Relaxed structures: GaSb/In0.5Ga0.5As0.5625Sb0.4375 on GaSb(001)

Each layer is strained to the substrate's lattice, and an alloy is one quasirandom cell.

A superlattice of the two layers (As13Ga34In14Sb35), relaxed in r2SCAN:
96
Lattice="8.6394 0 0 0 8.6394 0 0 0 36.3596" pbc="T T T"
Ga 4.338 0.072 0.832
Ga 0.018 4.342 0.811
Ga 4.312 4.251 0.806
Ga 8.627 8.632 0.882
Sb 2.166 4.306 2.345
Sb 6.483 4.328 2.32
Sb 2.174 0.016 2.354
Sb 6.47 0.001 2.38
Ga 2.156 2.163 3.88
Ga 6.489 2.179 3.862
Ga 2.18 6.479 3.85
Ga 6.462 6.468 3.866
Sb 4.326 2.168 5.381
Sb 8.638 2.164 5.389
Sb 0.004 6.477 5.358
Sb 4.317 6.475 5.394
Ga 4.322 0.004 6.899
Ga 0.001 4.328 6.89
Ga 4.319 4.318 6.906
Ga 8.638 8.633 6.887
Sb 2.155 -0.001 8.413
Sb 2.156 4.321 8.409
Sb 6.484 4.322 8.41
Sb 6.484 8.637 8.415
Ga 2.154 2.166 9.925
Ga 6.483 2.164 9.927
Ga 2.155 6.474 9.928
Ga 6.482 6.475 9.931
Sb 0.001 2.173 11.447
Sb 4.316 2.165 11.436
Sb 4.318 6.472 11.437
Sb -0.001 6.466 11.451
Ga 0.004 0.002 12.937
Ga 4.312 8.637 12.938
Ga 4.321 4.319 12.965
Ga 8.636 4.317 12.995
Sb 6.478 0.004 14.433
Sb 2.176 4.319 14.497
Sb 6.461 4.315 14.507
Sb 2.156 8.633 14.46
Ga 2.178 2.142 15.993
Ga 6.456 2.123 15.996
Ga 2.163 6.49 16.005
Ga 6.469 6.515 15.976
Sb 0 2.137 17.465
Sb 4.312 2.068 17.54
Sb 8.62 6.483 17.482
Sb 4.33 6.566 17.51
In 4.378 4.331 19.143
In 0.019 0 19.234
In 8.56 4.297 19.186
Ga 4.311 8.621 19.152
As 6.346 0.016 20.559
As 2.3 8.582 20.632
As 6.45 4.289 20.735
Sb 2.169 4.394 20.816
In 6.429 6.533 22.115
In 6.353 2.088 22.2
Ga 2.224 6.652 22.162
In 2.279 2.01 22.282
Sb 0.093 6.66 23.683
Sb 8.616 2.017 23.824
Sb 4.235 6.51 23.821
As 4.335 2.092 23.9
Ga 4.274 4.211 25.178
Ga 4.309 0.063 25.34
In 0.04 4.38 25.258
Ga 0.015 8.61 25.441
As 6.447 8.576 26.66
As 2.196 0.031 26.755
Sb 6.347 4.399 26.761
Sb 2.289 4.286 26.875
Ga 6.327 6.641 28.15
Ga 2.302 6.625 28.167
Ga 2.196 2.013 28.276
In 6.45 2.024 28.259
Sb 8.624 6.524 29.491
As 0.104 2.078 29.604
As 4.324 6.655 29.613
As 4.218 1.998 29.715
In 4.342 4.352 30.97
In 8.599 4.234 31.074
Ga 4.288 8.618 31.149
In 0.037 0.041 31.243
As 6.349 0.033 32.529
As 6.434 4.273 32.545
Sb 2.189 4.409 32.713
As 2.294 8.57 32.66
In 6.457 6.481 33.986
In 6.345 2.145 34.113
Ga 2.199 6.608 34.143
In 2.302 2.061 34.219
Sb 8.617 2.136 35.737
Sb 0.057 6.524 35.662
Sb 4.279 6.494 35.72
As 4.353 2.149 35.836
